Relaxed structures from a DFT study of a vacancy of C next to a vacancy of C in SiC (P63mc)

They can include metastable forms and reference structures, such as a clean host or a free molecule. Learned potentials proposed many of the starting structures, and made any amorphous part.

A periodic cell (C78Si80), relaxed in HSE06:
158
Lattice="-6.1558 10.6622 0 7.6948 -2.6655 -10.0772 -12.3116 -5.3311 0" pbc="T T T"
Si -3.114 -5.355 -10.061
Si -0.014 -5.343 -10.067
Si -1.548 -2.682 -10.073
Si 1.543 -2.673 -10.074
Si 7.54 -2.695 -10.058
Si -7.748 2.652 -10.051
Si -4.638 2.662 -10.073
C -3.116 -5.361 -8.172
C -6.183 -5.248 -8.196
C -4.617 -2.653 -8.188
C -1.535 -2.684 -8.185
C 1.586 -2.681 -8.187
C -7.706 -2.649 -8.193
C 4.737 -2.626 -8.218
C -9.259 -0.028 -8.195
C -6.174 0.004 -8.186
C -3.08 -0.002 -8.189
C 0.002 -0.024 -8.191
C 3.076 0.005 -8.194
C -7.776 2.645 -8.162
C -1.532 2.644 -8.2
C 1.526 2.643 -8.201
C -4.632 2.667 -8.185
C -6.158 5.318 -8.179
C -3.024 5.339 -8.204
Si -11.691 2.326 -7.766
Si -3.089 -3.567 -7.552
Si 0.024 -3.563 -7.558
Si -6.167 -3.518 -7.556
Si -7.71 -0.893 -7.553
Si -4.625 -0.883 -7.558
Si -1.542 -0.904 -7.561
Si 1.555 -0.9 -7.563
Si 4.638 -0.867 -7.572
Si 0.001 1.744 -7.562
Si -3.094 1.77 -7.558
Si 3.087 1.773 -7.557
Si -4.605 4.443 -7.556
Si -1.536 4.394 -7.579
Si 1.561 4.387 -7.563
Si -2.961 7.131 -7.573
Si -4.706 -6.18 -7.483
Si -6.196 1.779 -7.549
Si -7.725 4.424 -7.542
Si -9.347 1.724 -7.448
C -7.681 -6.195 -5.67
C -9.233 -3.549 -5.663
C -6.156 -3.535 -5.655
C -3.071 -3.543 -5.658
C -10.772 -0.886 -5.686
C -7.696 -0.887 -5.659
C -4.617 -0.881 -5.665
C -1.534 -0.888 -5.668
C 1.549 -0.888 -5.669
C -12.223 1.833 -5.739
C -6.145 1.783 -5.657
C -3.066 1.786 -5.67
C 0.007 1.77 -5.673
C -4.597 4.451 -5.667
C -1.496 4.466 -5.707
C -6.138 7.11 -5.664
C -3.033 7.121 -5.682
C -9.195 1.764 -5.575
C -7.693 4.444 -5.647
C -10.761 4.498 -5.59
Si -12.277 0.07 -5.096
Si -13.785 2.68 -5.088
Si -1.52 2.677 -5.061
Si -3.054 5.352 -5.064
Si -4.587 7.996 -5.056
Si -9.227 -5.329 -5.037
Si -6.155 -5.307 -5.013
Si -7.696 -2.661 -5.029
Si -4.613 -2.657 -5.036
Si -1.529 -2.664 -5.05
Si -9.221 -0.001 -5.014
Si -6.156 0.004 -5.038
Si -3.076 0.001 -5.049
Si 0.007 -0.008 -5.046
Si -10.745 2.692 -5.011
Si -7.676 2.664 -5.012
Si -4.606 2.671 -5.043
Si 1.537 2.659 -5.039
Si -6.147 5.333 -5.043
Si -9.224 5.352 -5.014
C -12.304 0.018 -3.184
C -3.084 -0.003 -3.165
C -0.011 -0.007 -3.158
C -13.835 2.674 -3.172
C -4.611 2.667 -3.156
C -1.535 2.685 -3.183
C -3.064 5.337 -3.171
C -7.694 7.991 -3.159
C -4.606 7.995 -3.165
C -9.246 -5.328 -3.141
C -10.78 -2.672 -3.148
C -7.702 -2.668 -3.138
C -4.614 -2.663 -3.14
C -9.24 -0.016 -3.131
C -6.159 -0.003 -3.149
C -10.763 2.677 -3.123
C -7.685 2.666 -3.128
C -12.323 5.343 -3.126
C -9.225 5.336 -3.126
C -6.148 5.33 -3.15
Si -1.552 0.906 -2.556
Si -10.798 -4.455 -2.499
Si -7.711 -4.444 -2.499
Si -12.312 -1.761 -2.536
Si -9.244 -1.789 -2.501
Si -6.161 -1.779 -2.514
Si -3.07 -1.776 -2.527
Si -13.839 0.901 -2.537
Si -10.773 0.894 -2.517
Si -7.697 0.881 -2.512
Si -4.619 0.888 -2.524
Si -15.381 3.553 -2.529
Si -12.31 3.559 -2.513
Si -9.226 3.554 -2.506
Si -6.148 3.551 -2.516
Si -3.074 3.562 -2.533
Si -10.776 6.22 -2.511
Si -7.688 6.217 -2.526
Si -4.607 6.221 -2.532
Si -6.154 8.873 -2.541
C -1.591 0.928 -0.699
C -10.843 -4.475 -0.582
C -12.32 -1.769 -0.636
C -9.255 -1.8 -0.607
C -6.162 -1.788 -0.618
C -13.853 0.893 -0.634
C -10.777 0.884 -0.621
C -7.7 0.871 -0.617
C -4.627 0.884 -0.634
C -15.403 3.549 -0.627
C -9.235 3.542 -0.616
C -6.157 3.544 -0.624
C -12.32 3.553 -0.617
C -3.087 3.565 -0.638
C -13.886 6.208 -0.603
C -10.782 6.214 -0.617
C -7.7 6.196 -0.617
C -4.622 6.217 -0.633
C -9.226 8.885 -0.603
C -6.173 8.851 -0.641
Si -7.696 7.963 -0.067
Si -12.317 0.002 -0.002
Si -3.072 0.029 -0.001
Si -7.696 2.65 -0.001
Si -13.862 2.666 -0.001
Si -10.78 2.659 -0.001
Si -4.615 2.662 -0.005
Si -1.55 2.683 -0.009
Si -9.247 5.31 -0.01
Si -6.148 5.313 -0.012
Si -3.08 5.336 -0.007
Si -10.774 7.992 -0.008
Si -4.625 7.992 -0.005

A periodic cell (C78Si80, charge +1, net moment 1 μB), relaxed in HSE06:
158
Lattice="-6.1558 10.6622 0 7.6948 -2.6655 -10.0772 -12.3116 -5.3311 0" pbc="T T T"
Si -1.543 -2.677 -10.076
Si -9.238 0.038 -10.069
Si -6.154 -0.006 -10.076
Si -3.075 -0.005 -10.07
Si 0.001 0.001 -10.07
Si -4.61 2.664 -10.074
Si -1.531 2.681 -10.069
Si 1.541 2.684 -10.069
Si 0.006 5.381 -10.068
C -3.112 -5.468 -8.211
C -6.137 -5.44 -8.226
C -7.679 -2.691 -8.186
C -4.616 -2.71 -8.196
C -1.57 -2.716 -8.185
C 1.52 -2.669 -8.19
C 4.572 -2.657 -8.202
C -9.238 0.045 -8.175
C -6.146 -0.018 -8.189
C -3.078 -0.012 -8.186
C -0.01 -0.008 -8.185
C 3.068 0.004 -8.19
C -7.644 2.658 -8.2
C -4.601 2.66 -8.189
C -1.525 2.69 -8.185
C 1.54 2.689 -8.183
C -6.155 5.321 -8.188
C -3.08 5.335 -8.188
C 0.029 5.418 -8.174
Si -4.642 -6.783 -8.045
Si -3.117 -3.657 -7.575
Si -6.127 -3.641 -7.582
Si -0.012 -3.568 -7.561
Si -7.685 -0.895 -7.557
Si -4.614 -0.922 -7.565
Si -1.551 -0.919 -7.563
Si 1.533 -0.892 -7.564
Si 4.61 -0.894 -7.582
Si -6.126 1.757 -7.559
Si -3.065 1.777 -7.56
Si 0.003 1.782 -7.561
Si 3.077 1.78 -7.565
Si -7.692 4.419 -7.572
Si -4.615 4.436 -7.558
Si -1.529 4.479 -7.554
Si 1.542 4.477 -7.55
Si -3.103 7.106 -7.559
Si -9.161 1.829 -7.503
Si -0.05 7.208 -7.491
C -7.666 -6.238 -5.678
C -9.23 -3.558 -5.672
C -6.131 -3.604 -5.676
C -3.105 -3.61 -5.668
C -10.772 -0.875 -5.661
C -7.691 -0.898 -5.663
C -4.62 -0.912 -5.673
C -1.547 -0.911 -5.671
C 1.546 -0.893 -5.671
C -6.15 1.767 -5.663
C -3.075 1.774 -5.67
C 0 1.777 -5.672
C -7.716 4.42 -5.665
C -4.624 4.438 -5.662
C -1.536 4.461 -5.665
C -6.162 7.099 -5.662
C -3.085 7.111 -5.661
C -12.315 1.804 -5.616
C -9.223 1.795 -5.623
Si -3.084 -0.011 -5.056
Si -0.002 -0.006 -5.056
Si 3.084 -0.001 -5.052
Si -1.537 2.673 -5.053
Si 1.538 2.669 -5.053
Si -6.194 -5.332 -4.987
Si -7.695 -2.682 -5.044
Si -4.617 -2.68 -5.039
Si -1.541 -2.683 -5.038
Si -12.308 0.002 -5.02
Si -9.234 -0.009 -5.022
Si -6.151 -0.011 -5.039
Si -10.767 2.671 -4.993
Si -7.672 2.655 -5.012
Si -4.612 2.661 -5.039
Si -9.193 5.325 -4.977
Si -6.156 5.332 -5.029
Si -3.084 5.335 -5.036
Si -4.625 7.998 -5.035
Si -1.558 7.994 -5.015
C -9.218 -5.339 -3.175
C -10.769 -2.658 -3.174
C -7.688 -2.673 -3.159
C -4.618 -2.673 -3.153
C -6.158 -0.004 -3.152
C -3.093 -0.006 -3.178
C -0.003 0.01 -3.175
C -4.619 2.667 -3.152
C -1.543 2.679 -3.174
C -12.31 0.001 -3.141
C -9.231 -0.002 -3.143
C -13.854 2.666 -3.137
C -10.767 2.674 -3.127
C -7.688 2.666 -3.133
C -12.298 5.318 -3.135
C -9.235 5.323 -3.124
C -6.159 5.335 -3.142
C -3.084 5.339 -3.149
C -7.697 8 -3.147
C -4.625 8.006 -3.143
Si -10.757 -4.437 -2.57
Si -1.56 0.898 -2.573
Si -7.699 -4.442 -2.52
Si -12.311 -1.784 -2.529
Si -9.232 -1.782 -2.524
Si -6.155 -1.778 -2.519
Si -3.082 -1.772 -2.524
Si -13.854 0.885 -2.512
Si -10.771 0.878 -2.509
Si -7.692 0.884 -2.509
Si -4.62 0.89 -2.525
Si -12.316 3.543 -2.495
Si -9.223 3.547 -2.489
Si -15.393 3.556 -2.516
Si -6.15 3.558 -2.506
Si -3.082 3.56 -2.527
Si -10.77 6.226 -2.501
Si -7.682 6.235 -2.501
Si -4.618 6.231 -2.509
Si -6.158 8.911 -2.514
C -10.724 -4.428 -0.71
C -1.59 0.911 -0.713
C -12.311 -1.794 -0.637
C -9.228 -1.779 -0.632
C -6.157 -1.777 -0.626
C -13.848 0.884 -0.622
C -10.773 0.884 -0.62
C -7.701 0.889 -0.617
C -4.63 0.895 -0.63
C -15.383 3.557 -0.624
C -12.309 3.551 -0.614
C -9.231 3.562 -0.608
C -6.159 3.568 -0.615
C -3.09 3.569 -0.635
C -13.838 6.218 -0.63
C -10.769 6.223 -0.618
C -4.619 6.247 -0.611
C -7.689 6.252 -0.608
C -9.24 8.895 -0.629
C -6.155 8.951 -0.595
Si -12.314 -5.194 -0.087
Si -10.763 -2.687 -0.028
Si -7.693 -2.667 -0.002
Si -12.312 -0.019 -0.008
Si -6.163 0.001 -0.002
Si -3.09 0.01 -0.024
Si -4.621 2.673 -0.004
Si -1.557 2.657 -0.036
Si -15.38 5.332 -0.021
Si -3.08 5.337 0
Si -10.774 8.003 0.001

A periodic cell (C78Si80, charge +3, net moment 1 μB), relaxed in HSE06:
158
Lattice="-6.1558 10.6622 0 7.6948 -2.6655 -10.0772 -12.3116 -5.3311 0" pbc="T T T"
Si -3.08 -5.317 -10.07
Si -4.615 -2.662 -10.073
Si -1.536 -2.661 -10.074
Si -6.153 0.001 -10.073
Si -3.06 -0.001 -10.074
Si -7.701 2.672 -10.067
Si -4.619 2.67 -10.076
Si -1.527 2.656 -10.071
Si -3.081 5.34 -10.074
Si -0.005 5.328 -10.072
Si 3.06 5.33 -10.071
Si 1.524 7.991 -10.069
C -6.154 -5.331 -8.181
C -3.077 -5.331 -8.183
C -7.693 -2.664 -8.18
C -4.618 -2.665 -8.183
C -1.54 -2.665 -8.188
C 1.539 -2.667 -8.185
C 4.617 -2.669 -8.184
C -9.23 0.003 -8.189
C -6.155 0.005 -8.194
C -3.08 0.003 -8.193
C 0 0.001 -8.184
C 3.079 0 -8.179
C -10.772 2.666 -8.182
C -7.693 2.668 -8.192
C -4.62 2.669 -8.199
C -1.54 2.666 -8.19
C 1.54 2.667 -8.184
C -6.156 5.328 -8.196
C -3.078 5.328 -8.191
C 0.001 5.33 -8.187
Si -4.61 -6.222 -7.572
Si -6.153 -3.55 -7.57
Si -3.074 -3.551 -7.558
Si -0.002 -3.556 -7.561
Si -7.694 -0.883 -7.558
Si -4.615 -0.885 -7.559
Si -1.541 -0.889 -7.559
Si 1.532 -0.893 -7.578
Si 4.62 -0.897 -7.595
Si -9.23 1.777 -7.556
Si -6.154 1.78 -7.556
Si -3.079 1.779 -7.56
Si -0.003 1.778 -7.559
Si 3.076 1.784 -7.578
Si -7.69 4.444 -7.558
Si -4.618 4.444 -7.559
Si -1.539 4.441 -7.558
Si 1.539 4.445 -7.558
Si -3.081 7.102 -7.562
Si 0.002 7.102 -7.559
C -3.074 -3.555 -5.662
C -10.77 -0.888 -5.661
C -7.693 -0.892 -5.662
C -4.618 -0.891 -5.664
C -1.538 -0.889 -5.664
C -12.309 1.778 -5.662
C -9.23 1.777 -5.662
C -6.155 1.774 -5.664
C -3.08 1.777 -5.666
C -0.003 1.779 -5.663
C -7.69 4.441 -5.664
C -4.616 4.442 -5.665
C -1.539 4.443 -5.663
C -6.152 7.109 -5.663
C -3.076 7.108 -5.664
C -7.688 -6.225 -5.633
C -6.155 -3.551 -5.639
C -9.235 -3.545 -5.645
C 1.537 -0.889 -5.645
C -10.765 4.439 -5.646
Si -6.138 -5.325 -5.167
Si 3.072 0.011 -5.217
Si -1.538 7.971 -5.055
Si -7.694 -2.655 -5.035
Si -4.599 -2.659 -5.044
Si -1.534 -2.663 -5.041
Si -9.232 0 -5.039
Si -6.154 -0.001 -5.038
Si -3.079 0.002 -5.043
Si -0.016 0.011 -5.044
Si -10.767 2.651 -5.046
Si -7.688 2.664 -5.039
Si -4.617 2.664 -5.04
Si -1.547 2.667 -5.042
Si 1.519 2.674 -5.042
Si -9.212 5.337 -5.046
Si -6.15 5.33 -5.042
Si -3.078 5.324 -5.044
Si -0.002 5.326 -5.044
Si -4.615 7.984 -5.048
C -10.77 -2.666 -3.154
C -7.707 -2.707 -3.152
C -4.629 -2.683 -3.156
C -12.31 0.008 -3.152
C -3.084 -0.007 -3.152
C -0.008 -0.006 -3.155
C -13.844 2.708 -3.167
C -10.767 2.681 -3.157
C -7.688 2.662 -3.15
C -9.216 5.318 -3.157
C -6.147 5.337 -3.151
C -3.075 5.341 -3.151
C -4.61 8.026 -3.156
C -9.232 -0.003 -3.15
C -6.161 -0.018 -3.15
C -4.617 2.663 -3.15
C -1.542 2.666 -3.15
C -7.693 7.995 -3.15
Si -7.748 -4.493 -2.539
Si -10.872 -4.399 -2.479
Si -12.328 -1.772 -2.511
Si -9.24 -1.777 -2.506
Si -6.16 -1.789 -2.506
Si -3.069 -1.776 -2.512
Si -13.849 0.873 -2.509
Si -10.771 0.879 -2.51
Si -7.69 0.885 -2.515
Si -4.622 0.884 -2.517
Si -1.558 0.895 -2.513
Si -15.39 3.481 -2.477
Si -12.292 3.495 -2.491
Si -9.212 3.546 -2.511
Si -6.149 3.553 -2.516
Si -3.082 3.553 -2.517
Si -10.665 6.247 -2.489
Si -7.674 6.225 -2.511
Si -4.61 6.215 -2.51
Si -6.167 8.887 -2.509
C -13.86 6.215 -0.654
C -10.778 -4.441 -0.617
C -12.314 -1.773 -0.621
C -9.237 -1.775 -0.623
C -6.158 -1.78 -0.624
C -13.85 0.897 -0.624
C -10.774 0.892 -0.623
C -7.694 0.888 -0.623
C -4.618 0.887 -0.622
C -1.542 0.889 -0.621
C -15.392 3.569 -0.631
C -12.308 3.569 -0.638
C -9.227 3.553 -0.624
C -6.153 3.555 -0.621
C -3.077 3.558 -0.621
C -10.776 6.213 -0.63
C -7.694 6.219 -0.622
C -4.615 6.225 -0.622
C -9.236 8.883 -0.623
C -6.161 8.887 -0.622
Si -7.698 -2.655 -0.005
Si -6.157 0.002 -0.001
Si -3.083 -0.001 -0.003
Si -7.688 2.662 0
Si -4.617 2.665 -0.008
Si -1.541 2.667 -0.005
Si -6.155 5.33 0.001
Si -3.079 5.333 0.001

A periodic cell (C78Si80, charge -2), relaxed in HSE06:
158
Lattice="-6.1558 10.6622 0 7.6948 -2.6655 -10.0772 -12.3116 -5.3311 0" pbc="T T T"
Si -3.101 -5.353 -10.067
Si 0.006 -5.343 -10.066
Si -1.541 -2.682 -10.075
Si 1.557 -2.679 -10.071
Si 4.645 -2.656 -10.075
Si -6.162 0.004 -10.073
Si -3.078 -0.004 -10.073
Si -7.738 2.656 -10.062
Si -4.623 2.665 -10.068
Si -1.531 2.665 -10.063
Si -3.017 5.322 -10.05
Si 0.182 5.335 -10.028
C -3.118 -5.37 -8.177
C -6.187 -5.254 -8.196
C -4.625 -2.662 -8.187
C -1.537 -2.694 -8.187
C 1.593 -2.689 -8.185
C -7.717 -2.646 -8.192
C 4.735 -2.625 -8.216
C -9.289 -0.03 -8.197
C -6.182 -0.001 -8.183
C -3.093 -0.019 -8.186
C -0.002 -0.033 -8.192
C 3.067 0.02 -8.193
C -7.772 2.646 -8.172
C -1.564 2.613 -8.183
C -4.635 2.661 -8.18
C 1.485 2.673 -8.216
C -6.147 5.311 -8.18
C -2.98 5.313 -8.17
Si -11.69 2.286 -7.813
Si 1.261 4.521 -7.718
Si -3.095 -3.577 -7.555
Si 0.028 -3.57 -7.562
Si -6.181 -3.521 -7.558
Si -7.757 -0.88 -7.565
Si -4.636 -0.891 -7.558
Si -1.547 -0.909 -7.565
Si 1.553 -0.902 -7.569
Si 4.628 -0.867 -7.575
Si -6.199 1.777 -7.554
Si -3.094 1.759 -7.557
Si -0.016 1.757 -7.575
Si 3.045 1.813 -7.57
Si -4.571 4.444 -7.552
Si -2.945 7.101 -7.571
Si -4.716 -6.211 -7.496
Si -9.348 1.7 -7.475
Si -7.72 4.419 -7.549
Si -1.402 4.376 -7.469
C -7.689 -6.198 -5.671
C -9.245 -3.539 -5.671
C -6.161 -3.537 -5.654
C -3.075 -3.549 -5.662
C -10.805 -0.863 -5.721
C -7.711 -0.886 -5.663
C -4.625 -0.89 -5.663
C -1.539 -0.892 -5.674
C 1.545 -0.888 -5.677
C -12.248 1.813 -5.724
C -6.155 1.778 -5.658
C -3.08 1.769 -5.661
C -0.008 1.78 -5.683
C -7.699 4.441 -5.651
C -4.611 4.445 -5.66
C -6.141 7.106 -5.671
C -3.037 7.108 -5.679
C -9.207 1.766 -5.591
C -1.56 4.434 -5.597
C -10.77 4.487 -5.6
Si -1.531 -2.667 -5.052
Si -12.306 0.046 -5.087
Si 0.003 0.008 -5.065
Si -13.792 2.669 -5.088
Si 1.521 2.699 -5.077
Si -4.583 7.991 -5.068
Si -6.16 -5.313 -5.018
Si -7.706 -2.656 -5.037
Si -4.615 -2.662 -5.03
Si -9.261 -0.008 -5.043
Si -6.169 -0.002 -5.041
Si -3.081 -0.009 -5.043
Si 3.078 0.011 -5.049
Si -10.762 2.676 -5.023
Si -7.689 2.659 -5.019
Si -4.612 2.665 -5.042
Si -1.543 2.669 -5.034
Si -9.232 5.344 -5.018
Si -6.153 5.329 -5.042
Si -3.073 5.335 -5.031
C -9.242 -5.324 -3.153
C -10.78 -2.659 -3.166
C -12.308 0.018 -3.162
C -3.079 -0.013 -3.158
C -0.006 0.01 -3.19
C -13.835 2.674 -3.169
C -4.612 2.663 -3.154
C -1.538 2.672 -3.159
C -6.151 5.331 -3.152
C -7.681 7.993 -3.171
C -4.594 7.992 -3.189
C -7.696 -2.665 -3.139
C -4.601 -2.665 -3.133
C -9.242 -0.012 -3.14
C -6.157 -0.007 -3.148
C -10.762 2.675 -3.126
C -7.686 2.665 -3.132
C -12.319 5.341 -3.128
C -9.225 5.337 -3.134
C -3.08 5.343 -3.143
Si -1.547 0.9 -2.551
Si -6.13 8.89 -2.578
Si -10.793 -4.441 -2.523
Si -7.707 -4.443 -2.504
Si -12.312 -1.762 -2.534
Si -9.244 -1.783 -2.512
Si -6.147 -1.784 -2.505
Si -3.042 -1.786 -2.493
Si -13.844 0.9 -2.529
Si -10.775 0.891 -2.516
Si -7.698 0.879 -2.516
Si -4.613 0.883 -2.52
Si -15.38 3.555 -2.533
Si -12.308 3.556 -2.513
Si -9.226 3.557 -2.504
Si -6.149 3.552 -2.515
Si -3.075 3.561 -2.524
Si -10.769 6.219 -2.503
Si -7.688 6.225 -2.512
Si -4.615 6.228 -2.521
C -1.575 0.925 -0.698
C -6.096 8.901 -0.744
C -10.816 -4.454 -0.612
C -12.314 -1.77 -0.632
C -9.24 -1.797 -0.612
C -6.128 -1.796 -0.607
C -13.853 0.895 -0.626
C -10.771 0.884 -0.618
C -7.691 0.868 -0.619
C -4.613 0.879 -0.63
C -9.228 3.549 -0.612
C -6.152 3.542 -0.629
C -15.384 3.552 -0.633
C -12.311 3.553 -0.615
C -3.085 3.566 -0.631
C -13.871 6.21 -0.608
C -10.769 6.214 -0.611
C -7.691 6.212 -0.628
C -4.626 6.228 -0.63
C -9.157 8.869 -0.574
Si -12.316 0.002 -0.001
Si -0.11 -0.033 -0.016
Si -16.935 2.681 0
Si -7.69 2.651 -0.001
Si -4.614 2.662 -0.003
Si -1.546 2.677 -0.009
Si -6.164 5.326 -0.008
Si -3.09 5.343 -0.003

A periodic cell (C78Si80, charge -1, net moment 1 μB), relaxed in HSE06:
158
Lattice="-6.1558 10.6622 0 7.6948 -2.6655 -10.0772 -12.3116 -5.3311 0" pbc="T T T"
Si -0.01 -5.328 -10.076
Si -1.542 -2.65 -10.072
Si -6.175 -0.01 -10.066
Si -3.078 0.023 -10.066
Si 0.018 0.012 -10.067
Si 1.439 2.57 -10.074
Si 4.579 2.647 -10.066
Si -7.713 2.653 -10.072
Si -4.635 2.665 -10.073
Si 3.043 5.295 -10.059
Si -1.519 2.778 -10.014
C -6.151 -5.339 -8.189
C -3.079 -5.318 -8.188
C -7.749 -2.691 -8.175
C -4.634 -2.664 -8.188
C 1.543 -2.678 -8.193
C 4.621 -2.683 -8.195
C -1.53 -2.62 -8.186
C -9.291 -0.058 -8.169
C 3.125 -0.064 -8.197
C -6.18 -0.016 -8.177
C -3.077 0.011 -8.188
C 0.083 0.084 -8.21
C -7.728 2.648 -8.184
C -10.782 2.665 -8.188
C -4.667 2.665 -8.19
C -6.172 5.333 -8.19
C -3.096 5.313 -8.212
C -0.013 5.359 -8.206
Si 0.759 2.058 -7.779
Si -1.536 4.386 -7.692
Si -4.614 -6.218 -7.558
Si -6.178 -3.562 -7.553
Si -3.074 -3.529 -7.561
Si -0.003 -3.543 -7.566
Si -4.622 -0.886 -7.553
Si 1.558 -0.885 -7.573
Si 4.634 -0.919 -7.56
Si -1.479 -0.798 -7.571
Si -9.267 1.743 -7.553
Si -6.189 1.765 -7.553
Si -7.708 4.437 -7.561
Si -4.635 4.44 -7.569
Si -3.072 7.094 -7.565
Si -0.01 7.103 -7.559
Si -7.735 -0.915 -7.545
Si 3.046 1.682 -7.49
Si -3.135 1.782 -7.544
Si 1.43 4.385 -7.466
C -7.684 -6.232 -5.658
C -6.146 -3.557 -5.656
C -3.069 -3.542 -5.667
C -4.614 -0.887 -5.661
C -1.516 -0.859 -5.68
C 1.562 -0.895 -5.671
C -12.312 1.774 -5.659
C -9.237 1.779 -5.659
C -6.162 1.777 -5.661
C -3.071 1.774 -5.663
C 0.08 1.818 -5.739
C -10.77 4.443 -5.662
C -7.697 4.445 -5.669
C -4.621 4.438 -5.679
C -1.531 4.41 -5.746
C -6.151 7.112 -5.673
C -3.071 7.095 -5.67
C -9.189 -3.575 -5.595
C -10.765 -0.854 -5.587
C -7.7 -0.894 -5.649
Si -1.525 -2.64 -5.061
Si 0.037 0.047 -5.093
Si -1.481 2.647 -5.11
Si -4.61 2.661 -5.051
Si -6.155 5.334 -5.053
Si -3.07 5.309 -5.074
Si -9.219 -5.345 -5.017
Si -6.154 -5.335 -5.035
Si -10.748 -2.658 -5.019
Si -7.679 -2.672 -5.015
Si -4.61 -2.664 -5.039
Si -9.233 0.012 -5.015
Si -6.158 -0.001 -5.039
Si -3.066 0.002 -5.049
Si -10.772 2.666 -5.03
Si -7.704 2.67 -5.04
Si -9.233 5.338 -5.046
Si -0.007 5.326 -5.041
Si -4.609 7.993 -5.045
Si -1.538 7.987 -5.034
C -6.157 0.004 -3.151
C -3.071 0 -3.159
C 0.013 0.011 -3.176
C -7.71 2.672 -3.152
C -4.608 2.659 -3.173
C -1.523 2.663 -3.186
C -9.238 5.341 -3.159
C -6.163 5.324 -3.171
C -3.08 5.321 -3.168
C -7.689 8.012 -3.175
C -4.618 7.984 -3.15
C -9.233 -5.346 -3.129
C -10.759 -2.661 -3.127
C -7.688 -2.662 -3.129
C -4.616 -2.663 -3.147
C -12.329 0.002 -3.145
C -9.23 0.008 -3.13
C -13.856 2.659 -3.141
C -10.77 2.676 -3.132
C -12.313 5.331 -3.142
Si -6.152 3.539 -2.551
Si -10.771 -4.44 -2.516
Si -7.699 -4.445 -2.509
Si -12.311 -1.78 -2.524
Si -9.23 -1.77 -2.504
Si -6.155 -1.771 -2.514
Si -3.072 -1.774 -2.527
Si -13.865 0.881 -2.512
Si -10.779 0.892 -2.514
Si -7.696 0.897 -2.51
Si -4.612 0.887 -2.529
Si -1.527 0.892 -2.54
Si -15.399 3.541 -2.503
Si -3.067 3.544 -2.541
Si -12.32 3.553 -2.509
Si -9.232 3.583 -2.491
Si -10.773 6.221 -2.514
Si -7.697 6.234 -2.548
Si -4.633 6.2 -2.515
Si -6.15 8.895 -2.536
C -6.15 3.5 -0.695
C -7.701 6.249 -0.681
C -10.778 -4.441 -0.619
C -12.316 -1.773 -0.625
C -9.239 -1.767 -0.612
C -6.168 -1.769 -0.627
C -13.879 0.88 -0.614
C -10.782 0.904 -0.618
C -7.704 0.897 -0.623
C -4.615 0.877 -0.635
C -1.538 0.888 -0.636
C -15.414 3.533 -0.607
C -3.077 3.544 -0.638
C -12.326 3.554 -0.614
C -9.228 3.614 -0.558
C -13.867 6.216 -0.616
C -10.793 6.229 -0.612
C -4.667 6.18 -0.599
C -9.235 8.882 -0.633
C -6.155 8.892 -0.637
Si -10.777 -2.661 0
Si -12.325 0.005 0.001
Si -6.162 0.006 -0.002
Si -3.076 -0.005 -0.008
Si -0.003 -0.001 -0.002
Si -4.613 2.652 -0.011
Si -1.541 2.663 -0.004
Si -10.788 8.008 -0.013
Si -7.684 8.002 -0.012
